Relaxed surfaces of Sr2La2O5 (Cmcm)

Miller indices refer to the conventional cell with roughly a = 3.7 Å, b = 11.6 Å, c = 14.6 Å. A slab's termination, or an adsorbate's site, needn't be the most stable one. Unless it was free, the lattice is the bulk crystal's, which may come from another functional.

A (130) slab with H2O added as an adsorbate (H2La12O31Sr12), relaxed in r2SCAN with the first 16 atoms held:
57
Lattice="7.9847 0 0 0 14.9185 0 0 0 23.7148" pbc="T T F"
O 1.317 3.73 6.808
Sr 6.681 3.73 6.916
La 2.381 1.743 7.441
O 4.687 2.148 7.387
O 4.686 5.311 7.387
La 2.381 5.716 7.441
O 0.174 0.554 7.894
O 0.173 6.905 7.894
Sr 5.594 7.461 7.964
Sr 5.595 14.917 7.963
O 3.067 8.081 8.177
O 3.067 14.297 8.177
La 0.948 9.081 8.567
La 0.948 13.297 8.568
O 6.512 9.529 8.866
O 6.512 12.849 8.867
O 2.008 11.189 9.111
Sr 4.531 11.189 9.157
O 6.983 3.726 9.27
Sr 4.525 3.745 9.476
O 2.34 2.178 9.757
O 2.339 5.281 9.758
La 7.937 1.705 10.009
La 7.936 5.748 10.005
O 5.737 0.748 10.545
O 5.728 6.695 10.537
Sr 3.3 0.002 10.605
Sr 3.295 7.457 10.605
O 0.828 8.155 10.72
O 0.836 14.211 10.725
La 6.594 9.172 11.222
La 6.596 13.199 11.225
O 4.244 9.633 11.445
O 4.245 12.745 11.449
Sr 2.122 11.201 11.654
Sr 2.12 3.73 11.896
O 7.627 11.184 11.876
O 4.547 3.725 12.03
O 0.156 2.074 12.323
O 0.156 5.381 12.32
La 5.549 1.665 12.758
La 5.547 5.786 12.754
O 3.514 0.565 13.064
O 3.51 6.885 13.058
Sr 1.002 7.464 13.262
O 6.428 7.998 13.323
O 6.434 14.373 13.327
Sr 1.004 14.91 13.267
H 7.619 2.998 13.407
H 7.631 4.472 13.406
La 4.205 9.217 13.785
O 1.917 9.626 13.767
O 1.919 12.75 13.773
La 4.207 13.16 13.79
O 7.153 3.735 13.966
Sr 0.005 11.185 14.215
O 5.335 11.187 14.338

A (130) slab with H2O added as an adsorbate (H2La12O31Sr12), relaxed in r2SCAN with the first 16 atoms held:
57
Lattice="7.9847 0 0 0 14.9185 0 0 0 23.7148" pbc="T T F"
O 1.317 3.73 6.808
Sr 6.681 3.73 6.916
La 2.381 1.743 7.441
O 4.687 2.148 7.387
O 4.686 5.311 7.387
La 2.381 5.716 7.441
O 0.174 0.554 7.894
O 0.173 6.905 7.894
Sr 5.594 7.461 7.964
Sr 5.595 14.917 7.963
O 3.067 8.081 8.177
O 3.067 14.297 8.177
La 0.948 9.081 8.567
La 0.948 13.297 8.568
O 6.512 9.529 8.866
O 6.512 12.849 8.867
O 2 11.179 9.112
Sr 4.498 11.191 9.173
O 6.953 3.736 9.272
Sr 4.501 3.732 9.51
O 2.371 2.189 9.764
O 2.338 5.282 9.783
La 7.953 1.712 10.008
La 7.932 5.743 10.005
O 5.714 6.719 10.534
O 5.773 0.708 10.636
Sr 3.282 7.469 10.605
Sr 3.298 0.025 10.66
O 0.821 8.185 10.724
O 0.832 14.201 10.694
La 6.568 9.195 11.209
La 6.605 13.219 11.168
O 4.22 9.644 11.441
O 4.241 12.739 11.443
Sr 2.067 11.193 11.645
O 7.581 11.204 11.841
Sr 2.052 3.798 11.977
O 4.602 3.711 12.187
O 0.161 2.092 12.251
O 0.053 5.433 12.317
La 5.607 5.861 12.727
La 5.663 1.745 12.833
O 3.487 6.903 13.048
O 3.647 0.533 13.134
Sr 0.973 7.514 13.236
O 6.41 8.032 13.326
Sr 1.07 0.195 13.45
O 6.641 13.94 13.52
O 1.886 9.69 13.746
La 4.155 9.206 13.789
O 1.855 12.829 13.757
La 4.096 13.083 13.781
Sr 7.874 11.34 14.184
H 6.683 14.556 14.296
O 5.252 11.159 14.39
O 6.988 1.155 14.923
H 6.898 1.362 15.854

A (130) slab with NH3 added as an adsorbate (H3La12NO30Sr12), relaxed in r2SCAN with the first 16 atoms held:
58
Lattice="7.9847 0 0 0 14.9185 0 0 0 23.7148" pbc="T T F"
O 1.317 3.73 6.808
Sr 6.681 3.73 6.916
La 2.381 1.743 7.441
O 4.687 2.148 7.387
O 4.686 5.311 7.387
La 2.381 5.716 7.441
O 0.174 0.554 7.894
O 0.173 6.905 7.894
Sr 5.594 7.461 7.964
Sr 5.595 14.917 7.963
O 3.067 8.081 8.177
O 3.067 14.297 8.177
La 0.948 9.081 8.567
La 0.948 13.297 8.568
O 6.512 9.529 8.866
O 6.512 12.849 8.867
O 2.006 11.188 9.11
Sr 4.515 11.173 9.153
O 6.963 3.738 9.274
Sr 4.486 3.71 9.528
O 2.346 2.164 9.764
O 2.352 5.294 9.757
La 7.966 1.743 9.999
La 7.971 5.73 10.013
O 5.721 0.766 10.523
O 5.755 6.747 10.541
Sr 3.289 0.009 10.612
Sr 3.31 7.459 10.603
O 0.853 8.178 10.726
O 0.832 14.212 10.722
La 6.606 9.187 11.212
La 6.583 13.189 11.205
O 4.255 9.649 11.439
O 4.235 12.758 11.457
Sr 2.122 11.181 11.658
O 7.628 11.199 11.872
Sr 2.043 3.733 12.149
O 4.616 3.743 12.131
O 0.051 2.042 12.322
O 0.075 5.405 12.334
La 5.641 1.649 12.688
La 5.624 5.848 12.71
O 3.496 0.599 13.118
O 3.537 6.93 13.065
Sr 1.023 7.471 13.236
Sr 0.974 14.869 13.207
O 6.46 8.054 13.34
O 6.428 14.351 13.322
La 4.209 9.229 13.783
O 1.92 9.63 13.776
O 1.915 12.742 13.776
La 4.204 13.165 13.798
Sr 7.978 11.173 14.211
H 2.94 1.978 14.283
O 5.332 11.204 14.37
N 2.531 2.843 14.698
H 1.737 2.585 15.273
H 3.217 3.252 15.322

A (130) slab with NH3 added as an adsorbate (H3La12NO30Sr12), relaxed in r2SCAN with the first 16 atoms held:
58
Lattice="7.9847 0 0 0 14.9185 0 0 0 23.7148" pbc="T T F"
O 1.317 3.73 6.808
Sr 6.681 3.73 6.916
La 2.381 1.743 7.441
O 4.687 2.148 7.387
O 4.686 5.311 7.387
La 2.381 5.716 7.441
O 0.174 0.554 7.894
O 0.173 6.905 7.894
Sr 5.594 7.461 7.964
Sr 5.595 14.917 7.963
O 3.067 8.081 8.177
O 3.067 14.297 8.177
La 0.948 9.081 8.567
La 0.948 13.297 8.568
O 6.512 9.529 8.866
O 6.512 12.849 8.867
O 2.008 11.189 9.109
Sr 4.524 11.189 9.159
O 6.979 3.73 9.27
Sr 4.52 3.73 9.483
O 2.343 2.178 9.763
O 2.343 5.281 9.762
La 7.94 1.713 10.016
La 7.94 5.747 10.016
O 5.734 0.745 10.534
O 5.735 6.715 10.534
Sr 3.303 0.001 10.602
Sr 3.303 7.459 10.602
O 0.839 8.171 10.722
O 0.839 14.206 10.722
La 6.595 9.178 11.218
La 6.594 13.199 11.218
O 4.247 9.636 11.444
O 4.247 12.742 11.446
Sr 2.123 11.19 11.656
Sr 2.104 3.728 11.908
O 7.627 11.189 11.874
O 4.565 3.731 12.049
O 0.127 2.056 12.325
O 0.134 5.401 12.324
La 5.572 1.656 12.743
La 5.568 5.803 12.744
O 3.52 0.563 13.058
O 3.52 6.898 13.058
Sr 1.013 7.481 13.232
Sr 1.014 14.897 13.231
O 6.436 8.013 13.332
O 6.435 14.365 13.332
La 4.211 9.221 13.788
O 1.923 9.633 13.774
O 1.923 12.745 13.774
La 4.211 13.159 13.788
H 7.657 2.955 13.876
H 7.664 4.51 13.85
Sr 0.004 11.189 14.213
N 7.177 3.741 14.36
O 5.339 11.189 14.353
H 7.453 3.754 15.336

A (130) slab with NH3 added as an adsorbate (H3La12NO30Sr12), relaxed in r2SCAN with the first 16 atoms held:
58
Lattice="7.9847 0 0 0 14.9185 0 0 0 23.7148" pbc="T T F"
O 1.317 3.73 6.808
Sr 6.681 3.73 6.916
La 2.381 1.743 7.441
O 4.687 2.148 7.387
O 4.686 5.311 7.387
La 2.381 5.716 7.441
O 0.174 0.554 7.894
O 0.173 6.905 7.894
Sr 5.594 7.461 7.964
Sr 5.595 14.917 7.963
O 3.067 8.081 8.177
O 3.067 14.297 8.177
La 0.948 9.081 8.567
La 0.948 13.297 8.568
O 6.512 9.529 8.866
O 6.512 12.849 8.867
O 2.005 11.189 9.114
Sr 4.528 11.189 9.158
O 6.965 3.731 9.269
Sr 4.505 3.729 9.507
O 2.345 2.181 9.771
O 2.346 5.279 9.771
La 7.949 1.723 10.006
La 7.95 5.737 10.006
O 5.729 0.749 10.528
O 5.731 6.714 10.528
Sr 3.301 7.462 10.602
Sr 3.3 14.916 10.601
O 0.841 8.17 10.721
O 0.838 14.21 10.72
La 6.606 9.193 11.224
La 6.607 13.185 11.224
O 4.254 9.641 11.444
O 4.253 12.738 11.442
Sr 2.119 11.187 11.649
O 7.615 11.19 11.905
Sr 2.063 3.729 11.979
O 4.574 3.731 12.127
O 0.07 2.064 12.313
O 0.072 5.395 12.313
La 5.608 1.633 12.706
La 5.609 5.828 12.706
O 3.512 0.566 13.051
O 3.515 6.895 13.052
Sr 1.003 0.005 13.229
Sr 1.005 7.454 13.229
O 6.437 8.018 13.328
O 6.434 14.36 13.33
O 1.925 12.765 13.746
La 4.195 9.201 13.781
O 1.926 9.611 13.757
La 4.191 13.179 13.776
Sr 0.122 11.189 14.286
O 5.211 11.19 14.47
H 6.043 11.323 16.028
N 6.833 11.396 16.717
H 6.748 12.283 17.199
H 6.707 10.679 17.422
